Relaxed structures from a DFT study of Cl substituting for Ni at the metastable form of the coincidence interface of Si-terminated NiSi2(111) with N-terminated TiN(111)

They can include metastable forms and reference structures, such as a clean host or a free molecule. Learned potentials proposed many of the starting structures, and made any amorphous part.

A slab (ClN48Ni35Si72Ti36), relaxed in r2SCAN with the first 45 atoms held:
192
Lattice="9.52 3.2978 0 -7.616 6.5957 0 0 0 37.06" pbc="T T F"
Ti 0.23 1.734 12.432
Ti 2.212 3.739 12.417
Ti -0.53 4.455 12.404
Ti -3.425 4.989 12.533
Ti -6.394 5.539 12.548
Ti -2.58 2.3 12.554
Ti 7.956 2.834 12.62
Ti 5.018 3.283 12.619
Ti 4.136 5.991 12.556
Ti 1.374 6.605 12.563
Ti -1.523 7.114 12.591
Ti -4.482 7.619 12.559
N 1.815 2.122 13.595
N -0.968 2.896 13.588
N 1.079 4.915 13.586
N 6.617 3.94 13.657
N -1.768 5.422 13.721
N 0.097 7.712 13.653
N -2.883 8.163 13.653
N 0.018 0.171 13.757
N -3.869 3.402 13.806
N 3.673 4.339 13.753
N -4.79 5.954 13.805
N 2.978 7.175 13.816
Si -5.063 4.414 14.689
Si 0.92 1.249 14.901
Si -1.271 4.122 14.89
Si 2.285 4.577 14.89
Si 6.45 4.294 15.331
Si 0.495 7.688 15.328
Si -3.096 7.839 15.33
Ni -3.22 3.271 15.869
Ni -4.995 6.576 15.873
Ni 2.54 6.683 15.871
Ni 0.652 3.313 16.087
Ni 8.339 3.252 16.106
Ni 4.474 3.402 16.109
Ni -1.339 6.583 16.13
Si -1.232 2.18 16.622
Si 2.574 2.246 16.631
Si 0.606 5.511 16.635
Si 6.363 2.216 16.683
Si -3.17 5.428 16.709
Si 4.391 5.565 16.71
Si 2.633 8.836 16.715
N 0.004 0.007 6.516
N 4.776 1.659 6.526
N 1.918 2.204 6.501
N -0.951 2.757 6.5
N -3.806 3.308 6.519
N 6.666 3.854 6.528
N 3.822 4.407 6.516
N 0.964 4.966 6.5
N -1.897 5.514 6.512
N -4.75 6.053 6.518
N 2.866 7.162 6.52
N 0.007 7.715 6.527
Ti 1.592 0.561 7.322
Ti -1.262 1.108 7.331
Ti 3.501 2.761 7.33
Ti 0.643 3.31 7.298
Ti -2.212 3.861 7.318
Ti -5.069 4.409 7.335
Ti 5.408 4.957 7.342
Ti 2.549 5.506 7.322
Ti -0.311 6.06 7.326
Ti -3.167 6.612 7.337
Ti 1.592 8.252 7.342
Ti 6.355 2.21 7.362
N 0.315 1.654 8.839
N 2.24 3.852 8.838
N -0.625 4.42 8.835
N -2.549 2.211 8.867
N 7.932 2.769 8.886
N 5.084 3.298 8.885
N -3.481 4.96 8.879
N -6.343 5.509 8.883
N 4.133 6.053 8.883
N 1.289 6.622 8.866
N -1.567 7.162 8.881
N -4.426 7.69 8.865
Ti 0.003 0.01 10.014
Ti 1.913 2.192 9.978
Ti -0.959 2.765 9.973
Ti -3.813 3.312 10.035
Ti 3.819 4.407 10.013
Ti 0.976 4.97 9.973
Ti -1.896 5.514 9.998
Ti -4.752 6.046 10.036
Ti 2.873 7.166 10.043
Ti 6.653 3.863 10.066
Ti 0.024 7.722 10.062
Ti -2.845 8.24 10.06
N 1.581 0.55 11.249
N 0.642 3.308 11.178
N -2.215 3.877 11.239
N 2.562 5.499 11.249
N 6.355 2.213 11.346
N 3.509 2.708 11.268
N -5.07 4.408 11.297
N 8.212 4.427 11.269
N 5.385 4.945 11.3
N -0.27 6.092 11.258
N -3.146 6.6 11.29
N 1.591 8.277 11.301
Si -3.191 3.3 18.177
Si -5.032 6.577 18.177
Si 2.565 6.649 18.177
Si 0.658 3.307 18.301
Si 8.319 3.317 18.314
Si 4.429 3.36 18.316
Si -1.277 6.562 18.331
Ni -1.29 2.227 19.032
Ni 2.573 2.159 19.03
Ni 6.358 2.217 19.02
Ni 0.688 5.539 19.026
Ni -3.184 5.468 19.082
Ni 4.436 5.556 19.079
Ni 2.594 8.809 19.084
Si 0.644 1.121 19.795
Si -1.24 4.419 19.786
Si 2.555 4.391 19.777
Si 6.343 4.423 19.8
Si -3.149 7.682 19.819
Si 0.662 7.721 19.803
Si -5.066 4.416 19.867
Si 0.669 5.522 21.349
Si -1.264 2.219 21.363
Si 2.575 2.177 21.359
Si 6.356 2.217 21.365
Si -3.176 5.494 21.387
Si 4.452 5.532 21.383
Si 2.562 8.804 21.388
Ni 0.646 1.117 22.133
Ni -1.237 4.435 22.109
Ni 2.565 4.376 22.092
Ni 6.353 4.42 22.139
Ni 0.636 7.717 22.14
Ni -5.078 4.418 22.21
Ni -3.139 7.684 22.172
Si -3.143 3.332 22.907
Si 0.65 3.32 22.889
Si 4.462 3.298 22.919
Si 8.262 3.316 22.913
Si 2.53 6.578 22.892
Si -5.065 6.62 22.96
Si -1.237 6.608 22.974
Si 2.567 4.38 24.439
Si 0.658 1.107 24.485
Si -5.089 4.427 24.525
Si -1.253 4.438 24.458
Si 6.366 4.423 24.476
Si -3.139 7.693 24.524
Si 0.638 7.715 24.488
Ni 0.65 3.32 25.181
Ni 4.489 3.297 25.227
Ni 8.274 3.333 25.219
Ni -3.144 3.355 25.198
Ni 2.509 6.552 25.163
Ni -5.065 6.628 25.297
Ni -1.23 6.606 25.327
Si 4.445 5.536 25.934
Si -1.28 2.22 25.978
Si 2.535 8.74 26.005
Si 2.57 2.234 26.057
Si 6.398 2.24 26.096
Si -3.174 5.546 26.119
Si 0.615 5.496 26.236
Si 0.566 3.254 27.442
Si -3.225 3.419 27.594
Si 4.512 3.358 27.611
Si 8.337 3.383 27.627
Si 2.327 6.433 27.659
Si -1.284 6.647 27.718
Si -5.19 6.706 27.758
Ni 4.419 5.604 28.116
Ni -1.403 2.31 28.226
Ni 2.473 8.552 28.228
Ni 2.592 2.426 28.328
Ni 6.433 2.26 28.411
Ni -3.26 5.582 28.409
Ni 0.618 1.08 28.803
Si -1.177 4.515 28.931
Si -3.184 7.811 29.104
Si 6.274 4.52 29.15
Si 2.72 4.548 29.302
Si -5.077 4.424 29.372
Si 0.621 8.27 29.688
Si 0.7 3.125 29.88
Si -6.845 6.047 30.399
Si 4.546 5.558 30.552
Cl 0.335 6.668 31.027

A slab (ClN48Ni35Si72Ti36), relaxed in r2SCAN with the first 45 atoms held:
192
Lattice="9.52 3.2978 0 -7.616 6.5957 0 0 0 37.06" pbc="T T F"
Ti 0.23 1.734 12.432
Ti 2.212 3.739 12.417
Ti -0.53 4.455 12.404
Ti -3.425 4.989 12.533
Ti -6.394 5.539 12.548
Ti -2.58 2.3 12.554
Ti 7.956 2.834 12.62
Ti 5.018 3.283 12.619
Ti 4.136 5.991 12.556
Ti 1.374 6.605 12.563
Ti -1.523 7.114 12.591
Ti -4.482 7.619 12.559
N 1.815 2.122 13.595
N -0.968 2.896 13.588
N 1.079 4.915 13.586
N 6.617 3.94 13.657
N -1.768 5.422 13.721
N 0.097 7.712 13.653
N -2.883 8.163 13.653
N 0.018 0.171 13.757
N -3.869 3.402 13.806
N 3.673 4.339 13.753
N -4.79 5.954 13.805
N 2.978 7.175 13.816
Si -5.063 4.414 14.689
Si 0.92 1.249 14.901
Si -1.271 4.122 14.89
Si 2.285 4.577 14.89
Si 6.45 4.294 15.331
Si 0.495 7.688 15.328
Si -3.096 7.839 15.33
Ni -3.22 3.271 15.869
Ni -4.995 6.576 15.873
Ni 2.54 6.683 15.871
Ni 0.652 3.313 16.087
Ni 8.339 3.252 16.106
Ni 4.474 3.402 16.109
Ni -1.339 6.583 16.13
Si -1.232 2.18 16.622
Si 2.574 2.246 16.631
Si 0.606 5.511 16.635
Si 6.363 2.216 16.683
Si -3.17 5.428 16.709
Si 4.391 5.565 16.71
Si 2.633 8.836 16.715
N 0.004 0.007 6.516
N 4.776 1.659 6.526
N 1.918 2.204 6.501
N -0.951 2.757 6.501
N -3.806 3.308 6.519
N 6.666 3.854 6.528
N 3.822 4.407 6.516
N 0.964 4.966 6.5
N -1.897 5.514 6.512
N -4.75 6.053 6.518
N 2.866 7.162 6.52
N 0.007 7.715 6.527
Ti 1.592 0.561 7.323
Ti -1.262 1.108 7.331
Ti 3.501 2.761 7.33
Ti 0.643 3.31 7.298
Ti -2.212 3.861 7.318
Ti -5.069 4.409 7.335
Ti 5.408 4.957 7.342
Ti 2.549 5.506 7.323
Ti -0.311 6.059 7.327
Ti -3.167 6.612 7.338
Ti 1.592 8.252 7.343
Ti 6.355 2.21 7.362
N 0.315 1.654 8.839
N 2.24 3.852 8.839
N -0.624 4.42 8.835
N -2.549 2.211 8.867
N 7.933 2.769 8.886
N 5.084 3.298 8.886
N -3.481 4.96 8.879
N -6.343 5.509 8.884
N 4.134 6.053 8.883
N 1.289 6.622 8.867
N -1.567 7.162 8.881
N -4.426 7.69 8.866
Ti 0.004 0.01 10.014
Ti 1.914 2.192 9.979
Ti -0.959 2.765 9.974
Ti -3.813 3.312 10.034
Ti 3.82 4.407 10.013
Ti 0.975 4.97 9.973
Ti -1.896 5.514 9.999
Ti -4.751 6.047 10.035
Ti 2.872 7.166 10.043
Ti 6.653 3.863 10.067
Ti 0.024 7.722 10.062
Ti -2.845 8.24 10.06
N 1.581 0.55 11.25
N 0.642 3.308 11.178
N -2.216 3.877 11.239
N 6.355 2.213 11.346
N 3.509 2.708 11.268
N -5.07 4.408 11.298
N 8.212 4.426 11.27
N 5.385 4.946 11.301
N 2.562 5.499 11.25
N -0.269 6.092 11.259
N -3.146 6.6 11.29
N 1.592 8.277 11.301
Si -3.193 3.298 18.177
Si -5.029 6.579 18.18
Si 2.564 6.646 18.179
Si 0.653 3.309 18.302
Si 8.321 3.313 18.314
Si 4.429 3.355 18.316
Si -1.272 6.561 18.331
Ni -1.293 2.224 19.024
Ni 2.565 2.166 19.028
Ni 6.362 2.213 19.015
Ni 0.688 5.535 19.032
Ni -3.177 5.469 19.078
Ni 4.435 5.549 19.074
Ni 2.598 8.81 19.079
Si 0.641 1.122 19.793
Si -1.239 4.411 19.79
Si 2.555 4.394 19.791
Si 6.344 4.418 19.797
Si -3.153 7.686 19.805
Si 0.666 7.72 19.802
Si -5.062 4.412 19.856
Si -1.263 2.214 21.357
Si 2.564 2.192 21.358
Si 6.364 2.213 21.36
Si -3.169 5.498 21.384
Si 0.665 5.515 21.36
Si 4.458 5.526 21.378
Si 2.571 8.804 21.383
Ni 0.642 1.118 22.13
Ni -1.242 4.417 22.122
Ni 2.563 4.391 22.12
Ni 6.357 4.41 22.131
Ni -3.15 7.701 22.143
Ni 0.649 7.711 22.137
Ni -5.063 4.413 22.185
Si -3.151 3.313 22.917
Si 0.651 3.313 22.912
Si 4.465 3.304 22.926
Si 8.26 3.313 22.918
Si -5.064 6.617 22.929
Si -1.253 6.609 22.933
Si 2.55 6.598 22.91
Si 0.648 1.124 24.482
Si -5.063 4.424 24.491
Si -1.254 4.414 24.472
Si 2.56 4.393 24.465
Si 6.376 4.407 24.469
Si -3.159 7.714 24.489
Si 0.638 7.708 24.476
Ni -3.152 3.313 25.228
Ni 0.651 3.327 25.228
Ni 4.478 3.314 25.248
Ni 8.268 3.309 25.233
Ni -5.065 6.625 25.244
Ni 2.547 6.599 25.212
Ni -1.268 6.606 25.26
Si -1.233 2.206 26.032
Si 0.64 5.499 26.04
Si 4.461 5.511 26.021
Si 2.558 8.816 26.032
Si 2.542 2.221 26.054
Si 6.387 2.219 26.065
Si -3.189 5.514 26.058
Si 2.554 6.571 27.522
Si -3.152 3.288 27.578
Si 4.503 3.291 27.613
Si 8.31 3.316 27.647
Si -1.294 6.577 27.617
Si 0.641 3.263 27.66
Si -5.097 6.655 27.671
Ni -1.301 2.22 28.268
Ni 2.606 2.277 28.292
Ni -3.162 5.475 28.335
Ni 0.644 5.532 28.316
Ni 4.46 5.498 28.322
Ni 2.563 8.716 28.294
Ni -1.258 8.767 28.343
Si -5.033 4.4 29.045
Si -1.262 4.369 29.045
Si 0.62 7.709 29.047
Si 2.539 4.419 29.081
Si 6.412 4.374 29.056
Si -3.208 7.703 29.084
Si 2.547 7.837 30.494
Si 1.218 5.752 30.727
Si 3.887 5.761 30.726
Cl 2.555 8.976 32.191

A slab (N48Ni36Si72Ti36), relaxed in r2SCAN with the first 45 atoms held:
192
Lattice="9.52 3.2978 0 -7.616 6.5957 0 0 0 37.06" pbc="T T F"
Ti 0.23 1.734 12.432
Ti 2.212 3.739 12.417
Ti -0.53 4.455 12.404
Ti -3.425 4.989 12.533
Ti -6.394 5.539 12.548
Ti -2.58 2.3 12.554
Ti 7.956 2.834 12.62
Ti 5.018 3.283 12.619
Ti 4.136 5.991 12.556
Ti 1.374 6.605 12.563
Ti -1.523 7.114 12.591
Ti -4.482 7.619 12.559
N 1.815 2.122 13.595
N -0.968 2.896 13.588
N 1.079 4.915 13.586
N 6.617 3.94 13.657
N -1.768 5.422 13.721
N 0.097 7.712 13.653
N -2.883 8.163 13.653
N 0.018 0.171 13.757
N -3.869 3.402 13.806
N 3.673 4.339 13.753
N -4.79 5.954 13.805
N 2.978 7.175 13.816
Si -5.063 4.414 14.689
Si 0.92 1.249 14.901
Si -1.271 4.122 14.89
Si 2.285 4.577 14.89
Si 6.45 4.294 15.331
Si 0.495 7.688 15.328
Si -3.096 7.839 15.33
Ni -3.22 3.271 15.869
Ni -4.995 6.576 15.873
Ni 2.54 6.683 15.871
Ni 0.652 3.313 16.087
Ni 8.339 3.252 16.106
Ni 4.474 3.402 16.109
Ni -1.339 6.583 16.13
Si -1.232 2.18 16.622
Si 2.574 2.246 16.631
Si 0.606 5.511 16.635
Si 6.363 2.216 16.683
Si -3.17 5.428 16.709
Si 4.391 5.565 16.71
Si 2.633 8.836 16.715
N 0.004 0.007 6.516
N 4.776 1.659 6.526
N 1.918 2.204 6.501
N -0.951 2.757 6.5
N -3.806 3.308 6.519
N 6.666 3.854 6.528
N 3.822 4.407 6.516
N 0.964 4.966 6.5
N -1.897 5.514 6.512
N -4.75 6.053 6.518
N 2.866 7.162 6.52
N 0.007 7.716 6.527
Ti 1.592 0.561 7.322
Ti -1.262 1.108 7.331
Ti 3.501 2.761 7.33
Ti 0.643 3.31 7.298
Ti -2.212 3.861 7.318
Ti -5.069 4.409 7.335
Ti 5.408 4.957 7.342
Ti 2.549 5.506 7.322
Ti -0.311 6.06 7.326
Ti -3.167 6.612 7.337
Ti 1.593 8.253 7.343
Ti 6.355 2.21 7.362
N 0.315 1.655 8.839
N 2.24 3.852 8.839
N -0.625 4.42 8.835
N -2.549 2.211 8.867
N 7.933 2.769 8.886
N 5.084 3.298 8.886
N -3.481 4.96 8.879
N -6.343 5.509 8.884
N 4.133 6.053 8.883
N 1.289 6.622 8.867
N -1.567 7.162 8.881
N -4.426 7.69 8.866
Ti 0.003 0.01 10.014
Ti 1.914 2.192 9.979
Ti -0.959 2.765 9.974
Ti -3.813 3.312 10.034
Ti 3.82 4.407 10.013
Ti 0.975 4.97 9.973
Ti -1.896 5.514 9.998
Ti -4.751 6.047 10.035
Ti 2.873 7.166 10.043
Ti 6.653 3.863 10.067
Ti 0.024 7.722 10.062
Ti -2.845 8.24 10.06
N 1.581 0.55 11.249
N 0.642 3.308 11.178
N -2.216 3.877 11.239
N 2.562 5.499 11.25
N 6.355 2.213 11.346
N 3.509 2.708 11.268
N -5.07 4.408 11.298
N 8.212 4.426 11.269
N 5.385 4.946 11.301
N -0.269 6.092 11.259
N -3.146 6.6 11.29
N 1.592 8.277 11.301
Si -3.194 3.299 18.178
Si -5.03 6.579 18.181
Si 2.563 6.649 18.18
Si 0.654 3.313 18.302
Si 8.32 3.318 18.314
Si 4.428 3.357 18.317
Si -1.273 6.563 18.331
Ni -1.29 2.229 19.025
Ni 2.564 2.165 19.027
Ni 6.362 2.217 19.015
Ni 0.686 5.54 19.034
Ni -3.176 5.468 19.079
Ni 4.433 5.551 19.075
Ni 2.594 8.813 19.078
Si 0.641 1.124 19.796
Si -1.237 4.415 19.795
Si 2.553 4.393 19.788
Si 6.346 4.423 19.793
Si -3.153 7.687 19.802
Si 0.664 7.724 19.805
Si -5.065 4.416 19.854
Si -1.259 2.22 21.36
Si 2.562 2.191 21.358
Si 6.363 2.218 21.36
Si -3.167 5.498 21.385
Si 0.664 5.521 21.364
Si 4.455 5.53 21.379
Si 2.566 8.809 21.384
Ni 0.642 1.12 22.133
Ni -1.236 4.422 22.13
Ni 2.559 4.387 22.113
Ni 6.362 4.419 22.121
Ni -3.149 7.701 22.136
Ni 0.646 7.719 22.141
Ni -5.069 4.421 22.18
Si -3.154 3.322 22.91
Si 0.652 3.309 22.927
Si 4.47 3.307 22.91
Si 8.262 3.321 22.928
Si -5.064 6.624 22.937
Si -1.253 6.615 22.939
Si 2.548 6.595 22.903
Si 0.648 1.123 24.5
Si -5.078 4.434 24.49
Si -1.255 4.415 24.486
Si 2.558 4.378 24.462
Si 6.384 4.423 24.464
Si -3.154 7.717 24.485
Si 0.642 7.71 24.485
Ni -3.172 3.331 25.207
Ni 0.646 3.313 25.247
Ni 4.496 3.319 25.213
Ni 8.27 3.318 25.244
Ni 2.543 6.577 25.189
Ni -5.062 6.638 25.253
Ni -1.266 6.611 25.261
Si -1.268 2.224 26.04
Si 0.636 5.491 26.042
Si 4.454 5.51 26.008
Si 2.56 8.794 26.021
Si 2.567 2.24 26.062
Si 6.393 2.221 26.065
Si -3.19 5.53 26.064
Si 2.528 6.533 27.522
Si 4.549 3.313 27.582
Si -3.225 3.359 27.568
Si -1.288 6.596 27.63
Si 0.635 3.225 27.715
Si 8.343 3.354 27.685
Si -5.134 6.696 27.706
Ni -1.421 2.296 28.279
Ni 2.703 2.345 28.308
Ni -3.213 5.538 28.347
Ni 0.602 5.476 28.318
Ni 4.457 5.491 28.3
Ni 2.56 8.641 28.261
Ni -1.197 8.781 28.349
Ni 0.644 1.119 28.527
Si -1.326 4.413 29.024
Si 6.37 4.381 29.032
Si 2.539 4.461 29.112
Si -3.154 7.742 29.059
Si 0.677 7.663 29.077
Si 4.434 7.678 29.081
Si 2.539 8.077 30.707
Si 1.278 5.872 30.777
Si 3.814 5.879 30.767

A slab (ClN48Ni35Si72Ti36), relaxed in r2SCAN with the first 45 atoms held:
192
Lattice="9.52 3.2978 0 -7.616 6.5957 0 0 0 37.06" pbc="T T F"
Ti 0.23 1.734 12.432
Ti 2.212 3.739 12.417
Ti -0.53 4.455 12.404
Ti -3.425 4.989 12.533
Ti -6.394 5.539 12.548
Ti -2.58 2.3 12.554
Ti 7.956 2.834 12.62
Ti 5.018 3.283 12.619
Ti 4.136 5.991 12.556
Ti 1.374 6.605 12.563
Ti -1.523 7.114 12.591
Ti -4.482 7.619 12.559
N 1.815 2.122 13.595
N -0.968 2.896 13.588
N 1.079 4.915 13.586
N 6.617 3.94 13.657
N -1.768 5.422 13.721
N 0.097 7.712 13.653
N -2.883 8.163 13.653
N 0.018 0.171 13.757
N -3.869 3.402 13.806
N 3.673 4.339 13.753
N -4.79 5.954 13.805
N 2.978 7.175 13.816
Si -5.063 4.414 14.689
Si 0.92 1.249 14.901
Si -1.271 4.122 14.89
Si 2.285 4.577 14.89
Si 6.45 4.294 15.331
Si 0.495 7.688 15.328
Si -3.096 7.839 15.33
Ni -3.22 3.271 15.869
Ni -4.995 6.576 15.873
Ni 2.54 6.683 15.871
Ni 0.652 3.313 16.087
Ni 8.339 3.252 16.106
Ni 4.474 3.402 16.109
Ni -1.339 6.583 16.13
Si -1.232 2.18 16.622
Si 2.574 2.246 16.631
Si 0.606 5.511 16.635
Si 6.363 2.216 16.683
Si -3.17 5.428 16.709
Si 4.391 5.565 16.71
Si 2.633 8.836 16.715
N 0.004 0.007 6.516
N 4.776 1.659 6.526
N 1.918 2.204 6.501
N -0.951 2.757 6.5
N -3.806 3.308 6.519
N 6.666 3.854 6.528
N 3.822 4.407 6.516
N 0.964 4.966 6.5
N -1.897 5.514 6.512
N -4.75 6.053 6.518
N 2.866 7.162 6.52
N 0.007 7.715 6.527
Ti 1.592 0.561 7.322
Ti -1.262 1.108 7.331
Ti 3.501 2.761 7.33
Ti 0.643 3.31 7.298
Ti -2.212 3.861 7.318
Ti -5.069 4.409 7.335
Ti 5.408 4.957 7.342
Ti 2.549 5.506 7.322
Ti -0.311 6.059 7.326
Ti -3.167 6.612 7.337
Ti 1.592 8.252 7.342
Ti 6.355 2.21 7.362
N 0.315 1.654 8.839
N 2.24 3.852 8.838
N -0.625 4.42 8.835
N -2.549 2.211 8.867
N 7.933 2.769 8.886
N 5.084 3.298 8.885
N -3.481 4.96 8.879
N -6.343 5.509 8.883
N 4.133 6.053 8.883
N 1.289 6.622 8.866
N -1.567 7.162 8.881
N -4.426 7.69 8.865
Ti 0.003 0.01 10.014
Ti 1.913 2.192 9.978
Ti -0.96 2.765 9.973
Ti -3.813 3.312 10.035
Ti 3.819 4.407 10.012
Ti 0.976 4.97 9.973
Ti -1.896 5.514 9.998
Ti -4.751 6.046 10.036
Ti 2.873 7.166 10.043
Ti 6.653 3.863 10.066
Ti 0.024 7.722 10.062
Ti -2.845 8.24 10.06
N 1.581 0.55 11.249
N 0.642 3.308 11.178
N -2.216 3.877 11.239
N 2.562 5.499 11.249
N 6.355 2.213 11.346
N 3.509 2.708 11.268
N -5.07 4.408 11.297
N 8.212 4.427 11.269
N 5.385 4.946 11.3
N -0.27 6.092 11.259
N -3.146 6.6 11.29
N 1.591 8.277 11.301
Si -3.193 3.3 18.179
Si -5.033 6.576 18.18
Si 2.565 6.647 18.179
Si 0.655 3.311 18.301
Si 8.322 3.318 18.313
Si 4.428 3.357 18.315
Si -1.275 6.563 18.329
Ni -1.29 2.227 19.032
Ni 2.567 2.159 19.027
Ni 6.363 2.218 19.013
Ni 0.687 5.544 19.031
Ni -3.178 5.472 19.083
Ni 4.437 5.548 19.082
Ni 2.591 8.808 19.088
Si 0.641 1.121 19.797
Si -1.237 4.418 19.791
Si 2.549 4.39 19.779
Si 6.346 4.42 19.804
Si -3.148 7.689 19.809
Si 0.658 7.724 19.813
Si -5.063 4.414 19.855
Si -1.263 2.217 21.362
Si 2.568 2.18 21.355
Si 6.361 2.222 21.358
Si -3.169 5.502 21.387
Si 0.662 5.529 21.355
Si 4.453 5.523 21.384
Si 2.559 8.8 21.393
Ni 0.647 1.111 22.137
Ni -1.234 4.428 22.118
Ni 2.548 4.375 22.095
Ni 6.36 4.414 22.144
Ni -5.069 4.415 22.184
Ni -3.135 7.708 22.151
Ni 0.626 7.722 22.164
Si -3.145 3.328 22.909
Si 0.64 3.306 22.906
Si 4.458 3.312 22.922
Si 8.264 3.322 22.942
Si -5.048 6.619 22.934
Si 2.54 6.587 22.872
Si -1.259 6.603 22.974
Si 2.539 4.382 24.436
Si 0.653 1.096 24.491
Si -5.072 4.423 24.495
Si -1.268 4.42 24.472
Si 6.376 4.415 24.486
Si -3.136 7.724 24.502
Si 0.608 7.713 24.511
Ni 2.495 6.559 25.133
Ni -3.155 3.329 25.191
Ni 0.63 3.285 25.217
Ni 4.457 3.351 25.233
Ni -5.033 6.628 25.237
Ni 8.276 3.318 25.282
Ni -1.285 6.587 25.334
Si 2.571 2.224 26.033
Si 6.362 2.236 26.043
Si 0.635 5.484 26.043
Si 4.447 5.572 25.99
Si 2.577 8.766 25.969
Si -1.31 2.214 26.054
Si -3.193 5.551 26.297
Si 0.594 3.225 27.505
Si 2.467 6.538 27.475
Si -3.129 3.466 27.584
Si 4.53 3.489 27.612
Si -5.014 6.782 27.671
Si 8.488 3.32 27.757
Si -1.3 6.617 27.75
Ni 4.46 5.831 28.235
Ni 2.857 8.593 28.175
Ni -1.377 2.263 28.317
Ni 6.443 2.298 28.292
Ni 2.656 2.436 28.293
Ni 0.655 5.467 28.338
Ni 0.695 1.042 28.906
Si -3.114 7.837 28.955
Si -1.265 4.44 29.061
Si 0.737 7.747 29.099
Si 2.65 4.544 29.22
Si 6.244 4.531 29.169
Si 0.651 3.066 29.978
Si 4.074 7.531 30.004
Si 2.253 9.063 30.402
Si 4.386 5.269 30.639
Cl -3.762 5.257 30.807
